Relaxed structures: R-3m Cs2O(10-14) on Fd-3m Si(110)

4 cells of Cs2O(10-14) on 6 of Si(110), with [20-2-1] along [1-10]; the film is strained by −2.0% and −4.2% in the plane and +3.1% along its normal. The learned potential PET-MAD placed the film on the substrate, for up to three pairs of terminations. DFT then relaxed up to 6 Å on each side of the interface, with the rest of the substrate held and the rest of the film rigid, and the same atoms of each slab alone.

The interface (56 Cs, 12 H, 28 O and 144 Si atoms), relaxed in r2SCAN+rVV10:
240
Lattice="7.6806 0 0 0 16.293 0 0 0 57.6" pbc="T T F"
H 0.008 2.223 6.958
H 3.848 2.223 6.958
H 1.932 4.58 6.957
H 5.772 4.58 6.957
H 0.008 7.654 6.958
H 3.848 7.654 6.958
H 1.932 10.011 6.957
H 5.772 10.011 6.957
H 0.008 13.085 6.958
H 3.848 13.085 6.958
H 1.932 15.443 6.957
H 5.772 15.443 6.957
Si 1.927 0.02 8.173
Si 5.768 0.02 8.173
Si 0.008 1.355 8.174
Si 3.849 1.355 8.174
Si 1.927 5.451 8.173
Si 5.768 5.451 8.173
Si 0.008 6.786 8.174
Si 3.849 6.786 8.174
Si 1.927 10.882 8.173
Si 5.768 10.882 8.173
Si 0.008 12.217 8.174
Si 3.849 12.217 8.174
Si 0.006 2.723 10.074
Si 3.846 2.723 10.074
Si 1.927 4.077 10.072
Si 5.767 4.077 10.072
Si 0.006 8.154 10.074
Si 3.846 8.154 10.074
Si 1.927 9.508 10.072
Si 5.767 9.508 10.072
Si 0.006 13.585 10.074
Si 3.846 13.585 10.074
Si 1.927 14.939 10.072
Si 5.767 14.939 10.072
Si 1.922 0.004 11.987
Si 5.763 0.004 11.987
Si 0.004 1.359 11.986
Si 3.844 1.359 11.986
Si 1.922 5.435 11.987
Si 5.763 5.435 11.987
Si 0.004 6.79 11.986
Si 3.844 6.79 11.986
Si 1.922 10.866 11.987
Si 5.763 10.866 11.987
Si 0.004 12.221 11.986
Si 3.844 12.221 11.986
Si 0 2.716 13.901
Si 3.84 2.716 13.901
Si 1.92 4.073 13.901
Si 5.76 4.073 13.901
Si 0 8.146 13.901
Si 3.84 8.146 13.901
Si 1.92 9.504 13.901
Si 5.76 9.504 13.901
Si 0 13.578 13.901
Si 3.84 13.578 13.901
Si 1.92 14.935 13.901
Si 5.76 14.935 13.901
Si 1.92 0 15.821
Si 5.76 0 15.821
Si 0 1.358 15.821
Si 3.84 1.358 15.821
Si 1.92 5.431 15.821
Si 5.76 5.431 15.821
Si 0 6.789 15.821
Si 3.84 6.789 15.821
Si 1.92 10.862 15.821
Si 5.76 10.862 15.821
Si 0 12.22 15.821
Si 3.84 12.22 15.821
Si 0 2.716 17.741
Si 3.84 2.716 17.741
Si 1.92 4.073 17.741
Si 5.76 4.073 17.741
Si 0 8.146 17.741
Si 3.84 8.146 17.741
Si 1.92 9.504 17.741
Si 5.76 9.504 17.741
Si 0 13.578 17.741
Si 3.84 13.578 17.741
Si 1.92 14.935 17.741
Si 5.76 14.935 17.741
Si 1.92 0 19.661
Si 5.76 0 19.661
Si 0 1.358 19.661
Si 3.84 1.358 19.661
Si 1.92 5.431 19.661
Si 5.76 5.431 19.661
Si 0 6.789 19.661
Si 3.84 6.789 19.661
Si 1.92 10.862 19.661
Si 5.76 10.862 19.661
Si 0 12.22 19.661
Si 3.84 12.22 19.661
Si 0 2.716 21.581
Si 3.84 2.716 21.581
Si 1.92 4.073 21.581
Si 5.76 4.073 21.581
Si 0 8.146 21.581
Si 3.84 8.146 21.581
Si 1.92 9.504 21.581
Si 5.76 9.504 21.581
Si 0 13.578 21.581
Si 3.84 13.578 21.581
Si 1.92 14.935 21.581
Si 5.76 14.935 21.581
Si 1.92 0 23.502
Si 5.76 0 23.502
Si 0 1.358 23.502
Si 3.84 1.358 23.502
Si 1.92 5.431 23.502
Si 5.76 5.431 23.502
Si 0 6.789 23.502
Si 3.84 6.789 23.502
Si 1.92 10.862 23.502
Si 5.76 10.862 23.502
Si 0 12.22 23.502
Si 3.84 12.22 23.502
Si 0.039 2.752 25.413
Si 3.793 8.204 25.408
Si 7.647 8.186 25.409
Si 0.007 13.574 25.377
Si 3.829 13.578 25.403
Si 1.923 14.943 25.438
Si 5.773 14.905 25.377
Si 3.905 2.637 25.514
Si 1.991 4.076 25.466
Si 5.777 4.091 25.454
Si 1.857 9.582 25.48
Si 5.719 9.556 25.462
Si 0.117 1.279 27.272
Si 0.02 6.806 27.332
Si 3.853 6.836 27.334
Si 4.001 1.091 27.443
Si 1.949 5.457 27.39
Si 5.77 5.474 27.37
Si 5.646 10.925 27.397
Si 1.782 10.976 27.428
Si 3.731 12.314 27.364
Si 7.502 12.379 27.379
Si 6.016 16.046 27.404
Si 1.983 16.175 27.451
Si 0.06 3.125 28.634
Si 3.926 2.997 28.738
Si 0.038 8.627 28.755
Si 3.878 8.629 28.794
Si 7.122 14.295 28.78
Si 3.279 13.521 29.299
Si 2.001 4.156 29.389
Si 5.807 4.205 29.377
Si 1.948 9.747 29.511
Si 5.8 9.758 29.484
Si 1.583 15.129 29.54
Si 5.214 14.251 30.178
Cs 6.928 0.961 31.342
O 5.363 14.695 31.701
Cs 0.06 12.283 31.779
Cs 3.431 0.716 32.63
Cs 7.558 4.505 32.638
Cs 0.034 8.51 32.633
Cs 4.093 8.341 32.748
Cs 3.969 12.026 32.738
Cs 3.932 4.576 32.766
O 5.709 2.389 33.17
O 6.051 6.516 33.519
O 6.317 10.727 33.461
Cs 5.155 14.683 35.12
O 3.052 8.536 35.402
O 3.202 0.277 35.51
O 2.953 4.373 35.548
Cs 1.161 2.297 35.615
Cs 1.254 10.655 35.582
O 3.371 12.69 35.589
Cs 1.346 14.566 35.568
Cs 1.101 6.489 35.658
Cs 4.994 2.413 35.756
Cs 4.886 6.441 35.909
Cs 5.103 10.476 35.854
Cs 2.856 0.375 38.475
Cs 2.856 4.448 38.475
Cs 2.856 8.521 38.475
Cs 2.856 12.594 38.475
Cs 6.76 0.292 38.63
O 0.966 2.375 38.555
Cs 6.76 4.366 38.63
O 0.966 6.449 38.555
Cs 6.76 8.439 38.63
O 0.966 10.522 38.555
Cs 6.76 12.512 38.63
O 0.966 14.595 38.555
Cs 0.793 2.411 41.446
Cs 0.793 6.484 41.446
Cs 0.793 10.558 41.446
Cs 0.793 14.631 41.446
O 6.584 0.339 41.526
O 6.584 4.412 41.526
O 6.584 8.485 41.526
O 6.584 12.559 41.526
Cs 4.697 2.329 41.601
Cs 4.697 6.402 41.601
Cs 4.697 10.476 41.601
Cs 4.697 14.549 41.601
Cs 6.412 0.375 44.417
Cs 6.412 4.448 44.417
Cs 6.412 8.521 44.417
Cs 6.412 12.594 44.417
O 4.522 2.375 44.497
O 4.522 6.449 44.497
O 4.522 10.522 44.497
O 4.522 14.595 44.497
Cs 2.635 0.292 44.572
Cs 2.635 4.366 44.572
Cs 2.635 8.439 44.572
Cs 2.635 12.512 44.572
Cs 0.396 2.366 47.296
Cs 0.396 6.44 47.296
Cs 0.396 10.513 47.296
Cs 0.396 14.586 47.296
Cs 4.238 2.362 47.453
Cs 4.238 6.436 47.453
Cs 4.238 10.509 47.453
Cs 4.238 14.582 47.453
O 2.321 0.332 47.559
O 2.321 4.405 47.559
O 2.321 8.478 47.559
O 2.321 12.552 47.559
O 7.168 2.362 49.903
O 7.168 6.435 49.903
O 7.168 10.508 49.903
O 7.168 14.582 49.903
Cs 1.486 0.318 50.289
Cs 1.486 4.391 50.289
Cs 1.486 8.465 50.289
Cs 1.486 12.538 50.289
Cs 5.588 0.333 50.645
Cs 5.588 4.407 50.645
Cs 5.588 8.48 50.645
Cs 5.588 12.553 50.645

The strained slab of R-3m Cs2O(10-14) alone (56 Cs and 28 O atoms), relaxed in r2SCAN+rVV10:
84
Lattice="7.6806 0 0 0 16.293 0 0 0 32" pbc="T T F"
Cs 7.523 8.513 6.947
Cs 7.503 12.583 6.927
Cs 7.527 0.359 6.965
Cs 7.54 4.435 6.969
Cs 3.885 0.364 7.254
Cs 3.898 4.431 7.254
Cs 3.885 8.498 7.264
Cs 3.867 12.578 7.274
O 5.915 2.399 7.615
O 5.916 6.474 7.609
O 5.897 10.546 7.593
O 5.895 14.617 7.598
O 3.044 0.355 9.936
O 3.046 4.432 9.932
O 3.064 8.506 9.954
O 3.066 12.576 9.965
Cs 1.136 2.398 10.111
Cs 1.145 6.479 10.109
Cs 1.155 10.546 10.108
Cs 1.145 14.61 10.11
Cs 4.959 2.388 10.249
Cs 4.971 6.455 10.249
Cs 4.985 10.533 10.247
Cs 4.972 14.617 10.247
Cs 2.805 0.386 12.965
O 0.915 2.387 13.046
Cs 2.805 4.459 12.965
O 0.915 6.46 13.046
Cs 2.805 8.533 12.965
O 0.915 10.534 13.046
Cs 2.805 12.606 12.965
O 0.915 14.607 13.046
Cs 6.709 0.304 13.12
Cs 6.709 4.377 13.12
Cs 6.709 8.45 13.12
Cs 6.709 12.524 13.12
Cs 0.743 2.423 15.936
Cs 0.743 6.496 15.936
Cs 0.743 10.569 15.936
Cs 0.743 14.643 15.936
O 6.534 0.35 16.017
O 6.534 4.424 16.017
O 6.534 8.497 16.017
O 6.534 12.57 16.017
Cs 4.647 2.341 16.091
Cs 4.647 6.414 16.091
Cs 4.647 10.487 16.091
Cs 4.647 14.56 16.091
Cs 6.361 0.386 18.907
Cs 6.361 4.459 18.907
Cs 6.361 8.533 18.907
Cs 6.361 12.606 18.907
O 4.471 2.387 18.988
O 4.471 6.46 18.988
O 4.471 10.534 18.988
O 4.471 14.607 18.988
Cs 2.584 0.304 19.062
Cs 2.584 4.377 19.062
Cs 2.584 8.45 19.062
Cs 2.584 12.524 19.062
Cs 0.345 2.378 21.787
Cs 0.345 6.451 21.787
Cs 0.345 10.524 21.787
Cs 0.345 14.598 21.787
Cs 4.187 2.374 21.944
Cs 4.187 6.447 21.944
Cs 4.187 10.521 21.944
Cs 4.187 14.594 21.944
O 2.271 0.344 22.05
O 2.271 4.417 22.05
O 2.271 8.49 22.05
O 2.271 12.563 22.05
O 7.118 2.373 24.393
O 7.118 6.447 24.393
O 7.118 10.52 24.393
O 7.118 14.593 24.393
Cs 1.435 0.33 24.779
Cs 1.435 4.403 24.779
Cs 1.435 8.476 24.779
Cs 1.435 12.55 24.779
Cs 5.537 0.345 25.135
Cs 5.537 4.418 25.135
Cs 5.537 8.492 25.135
Cs 5.537 12.565 25.135
